Relaxed surfaces of YZr5N6 (C2/m)

Miller indices refer to the conventional cell with roughly a = 5.7 Å, b = 9.9 Å, c = 5.7 Å, beta = 109.4°. A slab's termination, or an adsorbate's site, needn't be the most stable one. Unless it was free, the lattice is the bulk crystal's, which may come from another functional.

A (131) slab (30 N, 5 Y and 25 Zr atoms), relaxed in r2SCAN:
60
Lattice="7.3197 0 0 -2.9341 8.7834 0 0 0 24.6611" pbc="T T F"
N -0.733 2.197 7.643
Y -0.006 7.327 7.606
N 2.189 0.801 7.663
N 3.63 3.673 7.671
N 0.745 5.069 7.691
N 5.044 6.568 7.702
N 2.255 8.059 7.7
Zr 7.294 0.026 7.838
Zr 1.478 2.933 7.835
Zr 2.939 5.823 7.817
Zr 4.365 1.509 7.851
Zr 5.839 4.363 7.853
N 2.925 5.862 9.949
Zr 2.189 0.698 10.009
N 4.343 1.447 10.035
N 1.509 2.951 10.005
Zr 3.67 3.658 10.019
N -1.478 4.431 10.025
Zr 0.693 5.156 10.017
Zr -2.173 6.606 10.019
N -0.011 7.326 9.995
Zr 2.16 8.054 10.008
N 4.374 8.745 10.01
Y -0.731 2.198 10.05
N 2.208 0.735 12.278
Zr 4.386 1.468 12.331
N 3.658 3.621 12.344
Zr 5.844 4.406 12.292
N 0.679 5.119 12.34
Y 2.919 5.86 12.331
N -2.161 6.601 12.321
N 2.18 8.098 12.317
Zr -2.924 8.781 12.298
N 6.564 2.201 12.384
Zr 1.442 2.939 12.363
Zr -0.006 7.313 12.369
Y 2.183 0.738 14.611
N 4.429 1.489 14.626
Zr 0.691 5.114 14.642
Zr -2.175 6.564 14.644
N -0.004 7.288 14.636
Zr 2.167 8.061 14.642
Zr -0.736 2.238 14.652
N 1.464 2.974 14.651
Zr 3.678 3.666 14.653
N 5.849 4.393 14.667
N 2.913 5.857 14.712
N 4.329 8.769 14.656
Zr 7.294 0.003 16.826
Zr 4.407 1.427 16.811
Zr 1.478 2.91 16.823
Zr 2.899 5.896 16.844
Zr -0.001 7.356 16.809
N 2.185 0.739 17.018
N 6.583 2.135 16.998
N 3.582 3.661 16.961
N 0.794 5.151 16.959
N 5.093 6.65 16.97
N 2.208 8.047 16.99
Y 5.844 4.392 17.055
